Relaxed crystal structures

MnPt3Si (P4/nmm), relaxed in PBE:
{"group": "P4/nmm", "origin": 1, "cell": {"a": 3.984, "c": 9.669}, "sites": [["Pt", "2a", 0, 0, 0], ["Pt", "4f", 0, 0, 0.306], ["Si", "2c", 0, 0.5, 0.1533], ["Mn", "2c", 0, 0.5, 0.5047]]}

MnIr3Si (P4/nmm), relaxed in PBE:
{"group": "P4/nmm", "origin": 1, "cell": {"a": 3.995, "c": 8.979}, "sites": [["Ir", "2a", 0, 0, 0], ["Ir", "4f", 0, 0, 0.3149], ["Si", "2c", 0, 0.5, 0.1497], ["Mn", "2c", 0, 0.5, 0.506]]}

MnPt3Si (P4/nmm), relaxed in PBE:
{"group": "P4/nmm", "origin": 1, "cell": {"a": 3.977, "c": 19.397}, "sites": [["Pt", "2a", 0, 0, 0], ["Pt", "4f", 0, 0, 0.1539], ["Pt", "4f", 0, 0, 0.3078], ["Pt", "2b", 0, 0, 0.5], ["Si", "2c", 0, 0.5, 0.0772], ["Si", "2c", 0, 0.5, 0.7689], ["Mn", "2c", 0, 0.5, 0.4027], ["Mn", "2c", 0, 0.5, 0.5947]]}
